Relaxed structures from a DFT study of a free-standing 0.79 nm diameter [0001] nanowire of Pd2Si (P-62m); 12 atoms per repeat

They can include metastable forms, forms that only their symmetry keeps from distorting, and reference structures, such as a clean host or a free molecule. Many lattices were held, and may come from another functional.

A wire (8 Pd and 4 Si atoms), relaxed in PBEsol:
12
Lattice="3.5042 0 0 0 18.4 0 0 -9.2 15.9349" pbc="T F F"
Pd 1.752 5.748 4.578
Pd 0 3.62 5.324
Si 1.752 4.638 6.552
Pd 0 6.366 6.648
Pd 1.752 2.082 7.08
Pd 0 3.922 8.093
Si 0 1.587 8.598
Si 0 7.543 8.697
Pd 1.752 5.902 8.81
Pd 1.752 2.703 9.992
Si 0 4.424 10.41
Pd 0 6.665 10.827

A wire (8 Pd and 4 Si atoms), relaxed in r2SCAN:
12
Lattice="3.5042 0 0 0 18.4 0 0 -9.2 15.9349" pbc="T F F"
Pd 1.752 5.744 4.544
Pd 0 3.606 5.319
Si 1.752 4.654 6.54
Pd 0 6.392 6.636
Pd 1.752 2.049 7.077
Pd 0 3.919 8.101
Si 0 1.576 8.59
Si 0 7.566 8.711
Pd 1.752 5.944 8.792
Pd 1.752 2.685 10.024
Si 0 4.409 10.432
Pd 0 6.656 10.845
